Relaxed structures from a DFT study of these cases:
- an O vacancy near the interface of amorphous SiO2 on amorphous InGaZnO4 (model 2)
- an O vacancy with added 2 H near the interface of amorphous SiO2 on amorphous InGaZnO4 (model 2)

They can include metastable forms and reference structures, such as a clean host or a free molecule. Learned potentials proposed many of the starting structures, and made any amorphous part.

A periodic cell (Ga20H2In20O149Si35Zn20, charge +4), relaxed in r2SCAN:
246
Lattice="11 0 0 0 11 0 0 0 26.7144" pbc="T T T"
O 4.727 3.113 0.001
In 10.963 8.941 0.003
O 6.967 1.386 0.099
In 8.343 5.752 0.054
O 3.488 9.013 0.185
Zn 10.703 3.506 0.643
O 7.251 3.876 0.557
O 6.633 6.843 0.735
Zn 5.799 0.101 0.839
O 9.597 10.48 0.811
O 6.713 9.426 0.897
Ga 2.494 10.481 1.094
Zn 2.64 7.53 1.26
O 9.721 7.788 1.287
Zn 2.357 2.531 1.718
O 3.905 6.178 1.72
O 4.16 0.084 1.757
O 1.379 9.178 1.826
O 1.043 4.081 2.029
Zn 10.5 0.606 2.144
O 9.73 2.458 2.073
O 9.046 5.326 2.071
O 1.484 0.857 2.184
In 8.446 9.18 2.193
Zn 10.711 6.524 2.298
In 7.92 3.459 2.576
In 5.669 6.637 2.585
O 1.452 6.833 2.988
O 3.408 3.228 3.135
In 2.757 5.194 3.172
O 6.622 2.019 3.325
O 7.413 7.65 3.416
Ga 4.559 10.267 3.407
O 9.047 10.801 3.433
Ga 1.62 8.594 3.623
In -0.001 3.411 3.709
O 6.746 5.079 3.652
O 3.536 8.755 3.693
O 6.37 10.213 3.725
Ga 8.479 6.019 3.786
Zn 4.854 2.371 4.032
Zn 1.912 0.787 4.143
Ga 7.475 0.646 4.218
O 9.167 4.116 4.412
O 9.999 6.856 4.384
O 3.83 0.609 4.454
O 4.404 6.238 4.464
O 0.919 10.012 4.627
O 0.405 1.765 4.852
Zn 10.153 0.143 5.088
O 1.512 4.655 5.071
Zn 6.86 8.681 5.059
Ga 5.753 5.168 5.313
Ga 3.717 7.703 5.46
O 8.593 1.319 5.56
O 4.633 3.649 5.634
O 1.806 7.785 5.572
In 0.258 6.33 5.935
Ga 2.799 3.657 6.019
O 5.015 9.015 5.956
O 8.262 9.592 6.046
O 6.651 6.796 6.131
O 6.077 1.039 6.319
In 8.974 3.234 6.337
O 7.051 4.284 6.442
In 4.272 0.056 6.452
O 2.609 1.837 6.512
Ga 1.104 9.482 6.461
O 9.586 5.365 7.048
O 10.964 10.939 6.968
Zn 7.753 0.404 7.161
Ga 0.868 1.522 7.202
Zn 6.06 2.766 7.244
O 3.978 6.731 7.151
Ga 7.78 5.869 7.258
O 2.692 9.884 7.289
O 10.885 8.321 7.446
O 10.747 2.949 7.461
Zn 5.577 7.815 7.485
Ga 9.107 8.91 7.468
O 2.737 4.137 7.809
O 7.955 2.323 8.118
Ga 2.927 5.887 8.348
O 1.066 6.162 8.282
Zn 10.961 4.573 8.374
O 8.317 7.474 8.363
Zn 3.302 2.357 8.464
O 4.405 0.585 8.606
O 8.421 10.224 8.678
O 1.621 1.502 8.996
O 7.064 5.428 9.013
O 5.208 3.084 9.059
O 5.436 8.776 9.088
Ga 0.654 7.84 9.193
In 3.539 9.736 9.181
O 2.597 7.834 9.662
Ga 8.584 2.773 9.752
Ga 5.594 4.724 9.808
Ga 8.641 6.26 9.794
Zn 9.952 10.735 9.78
O 9.455 4.511 10.018
O 3.876 5.502 10.028
O 0.513 9.59 9.968
In 7.178 9.125 10.11
In 5.268 1.271 10.345
O 9.931 1.631 10.288
Ga 0.699 2.142 10.405
O 10.429 7.031 10.42
O 1.243 3.94 10.722
O 7.295 2.177 11.042
O 7.885 7.303 11.139
Zn 10.925 5.243 11.234
Ga 3.57 7.215 11.174
O 3.539 10.79 11.154
O 8.892 9.891 11.364
O 6.197 10.618 11.367
Ga 2.915 4.239 11.502
O 4.066 2.683 11.586
O 6.061 4.883 11.643
In 1.526 10.144 11.68
O 5.21 7.893 11.815
O 1.106 1.203 11.911
In 7.847 0.526 12.332
In 9.615 8.13 12.262
Zn 6.065 3.204 12.356
O 2.92 5.914 12.367
O 2.739 8.503 12.373
In 6.57 6.603 12.658
In 4.58 9.712 12.687
O 10.863 6.293 12.912
In 2.775 1.662 13.044
O 0.331 9.068 13.324
O 6.144 1.747 13.442
O 2.453 3.675 13.392
Zn 1.538 7.308 13.38
H 0.65 3.771 13.748
H 10.581 5.717 13.651
O 8.244 7.291 13.747
O 2.223 10.803 13.82
O 10.734 3.815 14.1
O 8.439 10.762 14.075
In 3.45 5.191 14.357
O 5.372 6.117 14.409
O 5.257 10.541 14.42
Si 1.025 10.001 14.558
Si 5.545 1.068 14.797
O 3.95 1.751 15.054
O 2.193 6.635 15.149
O 10.851 10.879 15.195
Si 8.404 7.497 15.372
Si 9.299 10.383 15.363
O 1.306 2.547 15.648
Si 10.729 3.171 15.616
O 9.342 8.774 15.589
O 9.327 2.324 15.729
O 4.249 8.137 15.706
O 1.712 9.084 15.684
Si 5.446 7.049 15.797
O 6.61 1.489 15.938
O 6.892 7.711 15.93
O 9.122 6.21 15.997
Si 2.873 2.492 16.117
Si 2.68 7.883 16.125
O 3.648 3.989 16.223
Si 8.129 1.542 16.593
O 8.668 0.031 16.698
O 10.658 4.284 16.78
O 5.093 6.022 16.974
Si 9.596 5.393 17.33
O 2.887 1.833 17.546
Si 4.609 4.585 17.508
O 2.58 7.622 17.684
O 5.877 3.673 17.821
O 7.981 2.184 18.05
O 8.263 4.764 17.972
O 10.317 6.359 18.374
O 0.568 0.789 18.465
Si 7.342 3.575 18.56
O 3.616 4.708 18.728
Si 1.871 1.733 18.825
O 1.34 3.179 19.294
Si 2.578 7.915 19.292
O 9.795 9.736 19.393
O 2.995 9.435 19.601
Si 10.746 0.037 19.675
O 1.129 7.517 19.843
O 2.845 1.062 19.912
Si 10.815 6.594 19.907
O 3.648 6.972 20.019
O 7.245 3.63 20.152
Si 3.777 5.388 20.214
O 9.819 1.133 20.449
O 0.096 5.135 20.572
Si 2.515 10.629 20.592
Si 1.217 3.969 20.718
O 5.251 5.17 20.744
O 9.723 7.455 20.726
O 0.917 10.538 20.686
Si 9.241 8.996 20.775
O 2.621 4.697 21.091
O 7.643 9.044 21.084
Si 6.434 4.305 21.393
O 0.929 2.826 21.824
Si 9.289 0.613 21.903
O 7.669 0.539 22.013
O 9.766 10.021 21.97
O 3.135 10.632 22.048
O 7.349 5.296 22.24
O 5.743 3.141 22.265
Si 7.146 10.004 22.322
O 5.556 9.845 22.393
O 9.938 1.562 23.037
Si 4.327 10.6 23.108
Si 0.397 2.253 23.229
O 9.606 4.972 23.433
O 8.664 7.354 23.363
Si 8.202 5.798 23.515
O 4.864 1.038 23.595
Si 5.247 2.59 23.675
O 7.757 9.711 23.811
O 1.298 1.176 24.069
O 3.887 3.326 24.233
O 0.456 3.454 24.297
O 0.91 5.98 24.329
Si 8.786 8.594 24.392
O 3.746 9.853 24.407
Si 10.748 4.872 24.537
O 6.426 2.857 24.769
O 10.248 9.072 24.809
O 7.488 5.547 24.915
O 3.186 7.274 24.872
O 5.53 8.308 25.439
Si 3.941 8.61 25.396
Si 2.02 6.314 25.45
Si 1.134 1.24 25.685
Si 3.417 3.477 25.763
O 8.114 8.091 25.823
O 2.698 4.901 25.998
O 10.194 4.881 26.088
O 10.699 1.795 26.253
O 2.321 2.312 26.314
O 1.442 10.778 26.304
Si 6.34 2.878 26.382
Si 6.67 8.188 26.539
Zn 8.912 0.993 26.601
O 1.263 7.096 26.656

A periodic cell (Ga20H2In20O149Si35Zn20, charge +4), relaxed in r2SCAN:
246
Lattice="11 0 0 0 11 0 0 0 26.7144" pbc="T T T"
In 10.959 8.954 0.037
O 6.979 1.393 0.104
In 8.347 5.76 0.078
O 3.471 9.041 0.159
O 7.27 3.88 0.572
Zn 10.702 3.521 0.665
O 6.629 6.852 0.743
O 9.595 10.498 0.85
Zn 5.807 0.119 0.856
O 6.701 9.432 0.918
Ga 2.491 10.496 1.103
Zn 2.642 7.548 1.251
O 9.71 7.807 1.324
Zn 2.35 2.546 1.716
O 3.904 6.203 1.731
O 4.16 0.089 1.762
O 1.385 9.184 1.831
O 1.042 4.09 2.043
O 9.734 2.474 2.099
O 9.046 5.335 2.106
Zn 10.484 0.619 2.191
O 1.478 0.872 2.201
In 8.426 9.206 2.23
Zn 10.689 6.538 2.342
In 7.922 3.458 2.61
In 5.675 6.636 2.6
O 1.441 6.84 2.985
O 3.417 3.252 3.115
In 2.754 5.212 3.181
O 6.618 2.026 3.354
O 7.414 7.649 3.446
Ga 4.552 10.267 3.408
O 9.015 10.82 3.479
Ga 1.606 8.592 3.635
In 0.006 3.432 3.735
O 6.748 5.078 3.671
O 3.521 8.762 3.707
O 6.361 10.215 3.739
Ga 8.48 6.016 3.836
Zn 4.84 2.386 4.02
Zn 1.898 0.789 4.159
Ga 7.423 0.665 4.318
O 3.821 0.618 4.449
O 9.178 4.122 4.461
O 4.408 6.24 4.473
O 9.994 6.84 4.465
O 0.902 10.015 4.629
O 0.409 1.787 4.892
Zn 10.149 0.159 5.101
O 1.512 4.658 5.087
Zn 6.851 8.683 5.074
Ga 5.754 5.165 5.334
Ga 3.696 7.699 5.465
O 8.617 1.341 5.603
O 4.626 3.646 5.646
O 1.784 7.776 5.579
Ga 2.79 3.656 6.036
In 0.242 6.307 6.035
O 5.009 9 5.96
O 8.22 9.592 6.108
O 6.658 6.77 6.168
O 6.115 0.998 6.256
In 4.277 0.041 6.429
In 9.021 3.246 6.402
O 2.607 1.835 6.528
O 7.059 4.267 6.45
Ga 1.074 9.471 6.464
O 10.954 10.938 6.978
O 3.969 6.713 7.145
Zn 7.789 0.397 7.197
Ga 0.865 1.516 7.219
Zn 6.069 2.734 7.193
O 9.585 5.33 7.195
Ga 7.769 5.833 7.321
O 2.679 9.872 7.261
Zn 5.569 7.801 7.48
O 10.851 8.31 7.455
Ga 9.063 8.861 7.51
O 10.767 2.947 7.583
O 2.697 4.131 7.828
O 7.965 2.292 8.135
Ga 2.913 5.887 8.343
O 1.055 6.161 8.269
O 8.258 7.444 8.419
Zn 3.289 2.352 8.464
O 4.412 0.551 8.55
Zn 0.022 4.537 8.606
O 8.396 10.179 8.745
O 1.635 1.44 9.016
O 5.191 3.073 8.984
O 7.159 5.293 9.079
O 5.392 8.731 9.096
Ga 0.62 7.815 9.213
In 3.511 9.724 9.152
O 2.575 7.834 9.664
Ga 8.58 2.788 9.761
Ga 5.592 4.689 9.781
Ga 8.744 6.197 9.849
Zn 9.923 10.683 9.825
O 3.867 5.485 10.007
O 0.504 9.591 9.962
In 7.142 9.024 10.12
O 9.49 4.428 10.249
In 5.258 1.248 10.273
O 9.874 1.577 10.364
Ga 0.677 2.059 10.406
O 10.379 7.084 10.396
O 1.174 3.865 10.773
O 7.222 2.204 10.982
O 7.864 7.246 11.14
O 3.534 10.77 11.127
Ga 3.567 7.227 11.157
O 6.18 10.599 11.328
Ga 2.893 4.25 11.447
O 4.044 2.625 11.46
O 8.853 9.848 11.489
O 5.941 4.867 11.642
In 1.531 10.108 11.663
O 5.21 7.906 11.809
O 1.065 1.138 11.937
Zn 10.722 4.486 12.001
In 7.822 0.562 12.173
In 9.642 8.035 12.211
Zn 5.941 3.178 12.318
O 2.863 5.943 12.323
O 2.758 8.511 12.386
In 6.539 6.562 12.626
In 4.569 9.728 12.696
In 2.765 1.665 12.976
O 10.837 6.329 12.973
O 2.667 3.674 13.313
Zn 1.544 7.294 13.339
O 0.364 9.12 13.339
O 6.186 1.758 13.427
O 10.459 3.705 13.734
O 8.227 7.132 13.728
H 10.5 6.016 13.83
O 2.334 10.802 13.839
O 8.85 0.517 14.009
H 9.079 1.449 14.278
In 3.463 5.236 14.305
O 5.362 6.165 14.403
O 5.364 10.559 14.405
Si 1.121 10.004 14.55
Si 5.548 1.11 14.782
O 3.964 1.775 15.024
O 2.191 6.638 15.141
O 9.06 9.074 15.07
Si 10.696 3.34 15.264
Si 8.334 7.643 15.27
Si 9.425 10.596 15.323
O 10.996 10.912 15.269
O 1.289 2.723 15.43
O 9.333 2.401 15.657
O 4.221 8.173 15.716
O 1.71 9.079 15.714
Si 5.423 7.096 15.783
O 6.63 1.548 15.922
O 6.85 7.808 15.884
Si 2.822 2.572 16
O 9.253 6.675 16.128
Si 2.666 7.866 16.141
O 3.667 4.027 16.179
O 10.617 4.517 16.378
O 8.699 0.135 16.639
Si 8.139 1.658 16.583
O 5.098 6.07 16.97
Si 9.658 5.532 17.219
O 2.731 1.877 17.408
Si 4.619 4.614 17.468
O 2.554 7.594 17.698
O 5.92 3.744 17.781
O 8.297 4.859 17.775
O 8.039 2.297 18.032
O 0.507 0.778 18.427
O 10.459 6.233 18.398
Si 7.397 3.714 18.496
Si 1.805 1.739 18.742
O 3.632 4.688 18.699
O 1.286 3.173 19.272
Si 2.582 7.898 19.307
O 9.797 9.711 19.385
O 3.018 9.415 19.605
Si 10.738 0.022 19.665
O 2.838 1.053 19.769
Si 10.853 6.554 19.943
O 1.142 7.516 19.897
O 3.651 6.94 20.012
O 7.341 3.802 20.09
Si 3.787 5.354 20.192
O 9.812 1.111 20.444
Si 2.535 10.656 20.537
Si 1.227 3.929 20.721
O 0.125 5.12 20.658
O 5.258 5.154 20.733
O 9.713 7.418 20.691
O 0.937 10.55 20.653
Si 9.248 8.965 20.769
O 2.649 4.633 21.065
O 7.653 9.016 21.082
Si 6.486 4.356 21.375
O 0.956 2.771 21.814
Si 9.299 0.586 21.901
O 7.681 0.514 21.998
O 9.786 9.994 21.957
O 3.176 10.738 21.985
O 5.853 3.15 22.245
O 7.348 5.372 22.246
Si 7.147 9.985 22.311
O 5.556 9.837 22.364
O 9.949 1.537 23.032
Si 4.346 10.63 23.071
Si 0.406 2.234 23.227
O 9.591 4.96 23.444
O 8.72 7.368 23.392
Si 8.213 5.825 23.534
O 4.927 1.051 23.562
Si 5.313 2.605 23.652
O 7.752 9.705 23.802
O 1.306 1.172 24.08
O 3.942 3.332 24.208
O 0.456 3.454 24.273
O 0.902 5.98 24.328
Si 8.794 8.616 24.415
O 3.747 9.871 24.358
Si 10.745 4.867 24.538
O 6.474 2.869 24.768
O 3.177 7.303 24.849
O 10.24 9.127 24.846
O 7.49 5.581 24.932
Si 2.024 6.329 25.435
O 5.524 8.335 25.445
Si 3.933 8.64 25.372
Si 1.142 1.259 25.695
Si 3.447 3.489 25.736
O 8.109 8.115 25.838
O 2.728 4.916 25.959
O 10.192 4.878 26.091
O 10.707 1.82 26.261
O 2.34 2.333 26.299
O 1.44 10.802 26.321
Si 6.364 2.889 26.381
Zn 8.93 1.007 26.623
O 1.268 7.104 26.647
Si 6.662 8.202 26.55
O 4.75 3.128 26.697

A periodic cell (Ga20H2In20O149Si35Zn20, charge +4), relaxed in r2SCAN:
246
Lattice="11 0 0 0 11 0 0 0 26.7144" pbc="T T T"
Zn 8.945 1.089 0.05
In 10.956 8.957 0.007
O 6.972 1.442 0.148
In 8.363 5.805 0.078
O 3.478 9.021 0.164
Zn 10.707 3.52 0.607
O 7.234 3.935 0.569
O 6.623 6.879 0.734
Zn 5.811 0.146 0.865
O 6.704 9.457 0.906
O 9.616 10.488 0.852
Ga 2.492 10.479 1.085
Zn 2.637 7.529 1.243
O 9.697 7.774 1.268
Zn 2.351 2.521 1.699
O 3.896 6.176 1.712
O 4.16 0.077 1.757
O 1.383 9.166 1.82
O 9.667 2.424 1.977
O 1.034 4.068 1.999
O 9.057 5.32 2.083
Zn 10.517 0.59 2.221
O 1.496 0.843 2.171
In 8.435 9.184 2.197
Zn 10.694 6.541 2.316
In 7.895 3.446 2.567
In 5.661 6.633 2.579
O 1.442 6.821 2.983
O 3.399 3.219 3.116
In 2.752 5.186 3.164
O 6.611 2 3.335
O 7.412 7.638 3.42
Ga 4.554 10.251 3.4
O 9.024 10.786 3.463
O 6.732 5.066 3.638
Ga 1.627 8.581 3.619
In 10.976 3.428 3.666
O 3.541 8.733 3.688
O 6.359 10.193 3.739
Ga 8.467 6.001 3.793
Zn 4.836 2.354 4.012
Zn 1.911 0.783 4.143
Ga 7.443 0.634 4.264
O 9.147 4.082 4.398
O 9.99 6.826 4.404
O 3.824 0.592 4.452
O 4.389 6.212 4.456
O 0.921 9.996 4.621
O 0.357 1.743 4.728
Zn 10.153 0.146 5.093
O 1.5 4.625 5.055
Zn 6.854 8.664 5.065
Ga 5.736 5.135 5.3
Ga 3.713 7.673 5.462
O 8.589 1.297 5.584
O 4.609 3.616 5.626
O 1.804 7.764 5.568
Ga 2.767 3.606 6.007
In 0.261 6.3 5.951
O 5.004 8.985 5.963
O 6.637 6.755 6.115
O 8.216 9.582 6.104
O 6.083 0.989 6.297
In 8.992 3.204 6.338
In 4.263 0.019 6.443
O 7.051 4.242 6.41
O 2.562 1.789 6.511
Ga 1.093 9.459 6.451
O 10.959 10.921 6.958
O 9.581 5.315 7.051
O 3.984 6.701 7.15
Zn 7.759 0.37 7.19
Zn 6.06 2.729 7.196
Ga 7.771 5.825 7.237
Ga 0.868 1.47 7.301
O 2.672 9.864 7.298
O 10.867 8.305 7.437
O 10.761 2.914 7.474
Zn 5.586 7.788 7.484
Ga 9.082 8.873 7.502
O 2.718 4.088 7.797
O 7.958 2.269 8.122
O 1.074 6.135 8.219
Ga 2.927 5.837 8.322
O 8.279 7.419 8.335
Zn 10.954 4.544 8.409
Zn 3.298 2.333 8.478
O 4.394 0.551 8.587
O 8.404 10.161 8.755
O 5.21 3.06 8.996
O 7.089 5.341 8.996
O 1.627 1.465 9.06
O 5.43 8.754 9.086
Ga 0.642 7.801 9.166
In 3.533 9.706 9.183
Ga 8.595 2.742 9.748
O 2.57 7.825 9.678
Ga 5.585 4.693 9.767
Ga 8.662 6.197 9.759
Zn 9.902 10.67 9.886
O 9.487 4.445 10.021
O 3.869 5.476 9.995
O 0.455 9.527 10.006
In 7.146 9.051 10.17
In 5.332 1.24 10.268
O 9.914 1.577 10.333
O 10.403 6.955 10.308
Ga 0.681 2.109 10.463
O 1.255 3.897 10.755
O 7.277 2.15 11.024
O 7.888 7.226 11.112
Ga 3.552 7.202 11.177
O 3.514 10.735 11.162
Zn 10.962 5.233 11.317
O 6.181 10.604 11.389
O 4.093 2.599 11.467
Ga 2.952 4.205 11.492
O 8.849 9.804 11.511
O 5.995 4.855 11.618
In 1.511 10.079 11.686
O 5.208 7.893 11.798
O 1.085 1.14 11.957
In 9.671 7.986 12.245
In 7.824 0.509 12.331
Zn 6.002 3.168 12.315
O 2.928 5.886 12.343
O 2.736 8.458 12.424
In 6.555 6.562 12.618
In 4.54 9.686 12.723
O 10.866 6.346 12.882
In 2.826 1.613 12.954
O 2.726 3.613 13.369
Zn 1.475 7.256 13.386
O 0.357 9.163 13.359
O 6.192 1.807 13.51
O 8.191 7.235 13.73
H 10.63 5.004 13.837
O 2.358 10.795 13.866
O 8.773 0.437 14.126
O 10.525 4.04 14.075
In 3.495 5.227 14.318
O 5.403 6.151 14.415
O 5.37 10.55 14.398
Si 1.125 10.015 14.576
Si 5.538 1.088 14.811
H 9.236 1.82 14.754
O 3.969 1.736 15.081
O 2.219 6.61 15.174
Si 8.374 7.591 15.307
O 9.204 8.968 15.293
Si 9.427 10.55 15.327
O 0.006 10.921 15.302
Si 10.793 3.428 15.528
O 9.345 2.383 15.603
O 1.308 2.757 15.559
O 4.257 8.15 15.724
O 1.737 9.065 15.712
Si 5.466 7.079 15.8
O 6.892 7.787 15.935
O 6.593 1.473 16.006
Si 2.877 2.561 16.055
O 9.195 6.453 16.073
Si 2.696 7.859 16.147
O 3.703 4.017 16.204
O 8.76 0.112 16.702
Si 8.079 1.555 16.651
O 10.56 4.36 16.797
O 5.149 6.045 16.985
Si 9.577 5.545 17.363
O 2.785 1.871 17.463
Si 4.633 4.613 17.498
O 2.593 7.611 17.712
O 5.899 3.696 17.84
O 8.097 2.346 18.014
O 8.214 4.932 17.966
O 0.528 0.81 18.449
O 10.359 6.409 18.438
Si 7.366 3.696 18.568
O 3.624 4.729 18.706
Si 1.831 1.759 18.78
O 1.316 3.204 19.279
Si 2.612 7.925 19.317
O 9.803 9.74 19.405
O 3.03 9.447 19.616
Si 10.744 0.051 19.678
O 2.846 1.081 19.826
O 1.175 7.536 19.906
Si 10.856 6.623 19.974
O 3.687 6.976 20.031
O 7.308 3.682 20.16
Si 3.794 5.386 20.203
O 9.81 1.147 20.441
O 0.116 5.152 20.614
Si 2.536 10.672 20.564
Si 1.229 3.972 20.72
O 5.268 5.141 20.718
O 0.936 10.569 20.668
O 9.759 7.481 20.784
Si 9.257 9.015 20.802
O 2.642 4.689 21.076
O 7.658 9.06 21.09
Si 6.456 4.318 21.408
O 0.951 2.817 21.812
Si 9.287 0.64 21.905
O 7.668 0.557 22
O 9.783 10.055 21.979
O 3.165 10.738 22.014
O 5.785 3.134 22.267
O 7.327 5.335 22.264
Si 7.144 10.024 22.32
O 5.554 9.863 22.374
O 9.937 1.599 23.025
Si 4.335 10.628 23.096
Si 0.403 2.269 23.225
O 9.597 5 23.424
O 8.653 7.385 23.373
Si 8.197 5.83 23.534
O 4.902 1.042 23.622
Si 5.276 2.599 23.685
O 7.756 9.742 23.806
O 1.301 1.191 24.059
O 3.908 3.337 24.221
O 0.46 3.485 24.273
O 0.908 6.005 24.305
Si 8.781 8.627 24.401
O 3.722 9.852 24.363
Si 10.746 4.898 24.522
O 6.445 2.882 24.783
O 10.248 9.088 24.811
O 7.499 5.58 24.94
O 3.196 7.28 24.855
Si 2.019 6.329 25.429
O 5.528 8.35 25.428
Si 3.934 8.626 25.374
Si 1.143 1.245 25.677
Si 3.422 3.491 25.749
O 8.104 8.136 25.829
O 2.689 4.909 25.971
O 10.195 4.909 26.073
O 10.719 1.818 26.236
O 2.338 2.314 26.296
O 1.445 10.782 26.291
Si 6.343 2.92 26.396
Si 6.658 8.226 26.541
O 1.263 7.112 26.635
O 4.726 3.145 26.711

A periodic cell (Ga20H2In20O149Si35Zn20, charge +2), relaxed in r2SCAN:
246
Lattice="11 0 0 0 11 0 0 0 26.7144" pbc="T T T"
O 4.712 3.198 0.008
In 10.949 9.031 0.023
In 8.399 5.873 0.124
O 3.466 9.047 0.119
Zn 8.991 1.172 0.23
O 6.969 1.516 0.191
Zn 10.703 3.531 0.584
O 7.192 4.024 0.59
O 6.639 6.949 0.732
Zn 5.846 0.212 0.916
O 6.731 9.518 0.892
O 9.696 10.539 0.972
Ga 2.5 10.501 1.075
Zn 2.628 7.557 1.217
O 9.67 7.783 1.239
Zn 2.326 2.526 1.701
O 3.904 6.227 1.7
O 4.189 0.047 1.751
O 9.552 2.428 1.828
O 1.404 9.16 1.808
O 1.015 4.077 1.984
O 1.583 0.826 2.145
O 9.073 5.338 2.105
In 8.433 9.222 2.216
Zn 10.678 6.584 2.328
Zn 10.539 0.691 2.418
In 7.866 3.447 2.566
In 5.674 6.659 2.571
O 3.428 3.273 3.042
O 1.436 6.825 2.971
In 2.771 5.218 3.157
O 6.587 1.995 3.345
O 7.426 7.638 3.433
Ga 4.539 10.232 3.395
O 8.92 10.775 3.525
O 6.718 5.076 3.623
Ga 1.619 8.586 3.619
In 10.996 3.555 3.702
O 3.522 8.725 3.7
O 6.33 10.161 3.744
Ga 8.464 6 3.815
Zn 4.799 2.356 3.966
Zn 1.903 0.813 4.209
O 0.147 1.616 4.26
O 3.837 0.588 4.441
Ga 7.348 0.635 4.367
O 9.125 4.084 4.383
O 4.38 6.218 4.447
O 10.007 6.799 4.425
O 0.908 9.991 4.625
Zn 10.081 0.084 5.12
O 1.493 4.611 5.056
Zn 6.856 8.671 5.086
Ga 5.718 5.138 5.289
Ga 3.691 7.67 5.474
O 8.601 1.32 5.598
O 4.586 3.601 5.595
O 1.784 7.759 5.568
In 0.251 6.307 6.019
O 4.991 8.97 5.97
Ga 2.749 3.573 6.051
O 6.622 6.748 6.118
O 8.25 9.57 6.116
O 6.139 0.919 6.183
O 2.374 1.754 6.258
In 8.996 3.218 6.34
In 4.267 0.007 6.432
O 7.051 4.25 6.359
Ga 1.071 9.46 6.457
O 10.956 10.948 6.932
Zn 6.066 2.697 7.03
O 9.538 5.314 7.061
O 3.953 6.671 7.138
Zn 7.829 0.385 7.224
Ga 7.726 5.808 7.274
O 2.658 9.856 7.287
Ga 0.881 1.467 7.358
O 10.837 2.97 7.352
Zn 5.564 7.75 7.49
O 10.859 8.318 7.474
Ga 9.058 8.857 7.553
O 2.749 4.042 7.831
O 8.007 2.257 8.079
O 1.046 6.1 8.181
Ga 2.911 5.83 8.351
O 8.24 7.409 8.362
O 4.396 0.559 8.509
Zn 10.882 4.534 8.451
Zn 3.372 2.426 8.77
O 5.372 3.083 8.784
O 8.378 10.145 8.783
O 1.668 1.473 9.045
O 7.059 5.341 9.027
O 5.424 8.758 9.048
Ga 0.618 7.793 9.217
In 3.518 9.674 9.167
Ga 8.597 2.697 9.741
O 2.53 7.73 9.675
Ga 5.6 4.579 9.833
Ga 8.626 6.167 9.794
O 9.47 4.407 10.003
O 3.868 5.44 10.002
Zn 9.838 10.617 10.004
In 5.52 1.271 10.073
O 0.418 9.503 10.102
O 9.967 1.548 10.189
In 7.099 8.991 10.204
O 10.355 6.917 10.283
Ga 0.695 2.104 10.438
O 3.984 2.635 10.818
O 1.181 3.89 10.786
O 7.308 2.049 10.94
O 3.4 10.565 11.04
O 7.822 7.15 11.162
Ga 2.964 4.164 11.324
Ga 3.43 7.157 11.263
O 6.088 10.59 11.31
Zn 10.936 5.261 11.37
O 8.721 9.767 11.542
O 5.932 4.658 11.69
O 5.132 7.802 11.78
In 1.49 10.137 11.783
O 0.984 1.198 11.983
O 2.706 5.79 12.334
In 9.565 7.98 12.321
In 7.634 0.52 12.396
Zn 5.233 3.025 12.47
O 2.66 8.427 12.518
In 6.455 6.426 12.647
In 4.488 9.681 12.61
O 10.764 6.369 12.89
O 3.343 3.412 13.082
Zn 1.37 7.223 13.428
O 0.237 9.17 13.381
O 6.136 1.77 13.53
In 1.738 1.978 13.695
O 8.086 7.208 13.784
O 2.118 10.895 13.95
O 8.853 0.508 13.995
H 9.97 1.847 13.993
H 8.886 4.583 14.069
O 10.513 2.655 14.201
O 5.379 10.433 14.275
In 3.279 5.059 14.351
O 5.192 6.171 14.408
Si 0.967 9.98 14.634
Si 5.461 0.954 14.79
O 3.987 1.597 15.137
Si 9.515 3.696 15.059
O 2.112 6.531 15.216
O 1.996 3.298 15.263
Si 8.176 7.733 15.327
O 9.025 9.099 15.26
Si 9.314 10.688 15.306
O 10.916 10.933 15.386
O 8.346 2.807 15.727
Si 5.306 7.18 15.72
O 4.059 8.201 15.69
O 1.531 8.971 15.741
O 6.651 8.036 15.759
O 6.306 1.214 16.148
Si 3.232 2.667 16.094
O 4.205 3.998 16.23
O 10.286 4.557 16.198
Si 2.551 7.809 16.155
O 8.818 6.686 16.355
O 8.69 0.311 16.645
Si 7.772 1.632 16.7
O 5.213 6.253 17.034
Si 9.582 5.582 17.269
O 2.743 1.999 17.425
Si 4.833 4.783 17.546
O 2.534 7.598 17.733
O 6.093 3.975 18.037
O 7.828 2.162 18.217
O 8.556 4.748 18.184
O 10.604 6.322 18.263
O 0.528 0.852 18.392
Si 1.807 1.827 18.722
Si 7.513 3.659 18.742
O 3.688 4.809 18.656
O 1.273 3.252 19.253
Si 2.599 7.95 19.321
O 9.796 9.786 19.316
Si 10.746 0.087 19.605
O 3.037 9.474 19.598
O 2.825 1.129 19.762
Si 10.873 6.624 19.85
O 1.158 7.591 19.933
O 3.673 7.009 20.054
Si 3.81 5.413 20.174
O 7.426 3.722 20.338
O 9.83 1.172 20.401
Si 2.533 10.722 20.509
O 0.115 5.199 20.597
O 9.68 7.47 20.551
O 0.934 10.596 20.605
Si 1.217 4.009 20.693
O 5.277 5.154 20.716
Si 9.236 9.022 20.682
O 2.649 4.699 21.026
O 7.642 9.077 21.013
Si 6.457 4.372 21.47
Si 9.312 0.632 21.85
O 0.949 2.856 21.793
O 7.691 0.572 21.937
O 9.78 10.031 21.887
O 3.171 10.816 21.962
Si 7.149 10.048 22.25
O 5.767 3.179 22.303
O 5.555 9.919 22.309
O 7.238 5.439 22.356
O 9.971 1.563 22.986
Si 4.334 10.665 23.052
Si 0.412 2.281 23.2
O 9.562 5.013 23.424
O 8.721 7.425 23.373
O 4.901 1.063 23.629
Si 8.198 5.894 23.57
Si 5.265 2.625 23.711
O 7.755 9.761 23.733
O 1.333 1.226 24.039
O 3.894 3.36 24.232
O 0.435 3.502 24.241
O 0.896 6.021 24.282
O 3.72 9.84 24.286
Si 8.798 8.692 24.379
Si 10.73 4.914 24.507
O 6.431 2.923 24.807
O 3.199 7.289 24.832
O 10.248 9.186 24.814
O 7.527 5.672 24.992
Si 3.933 8.647 25.34
Si 2.003 6.359 25.409
O 5.531 8.391 25.416
Si 1.156 1.261 25.661
Si 3.409 3.522 25.759
O 8.105 8.226 25.802
O 2.666 4.939 25.965
O 10.2 4.936 26.062
O 10.743 1.839 26.206
O 2.343 2.335 26.284
O 1.466 10.794 26.258
Si 6.333 2.979 26.423
Si 6.668 8.289 26.528
O 1.25 7.155 26.603
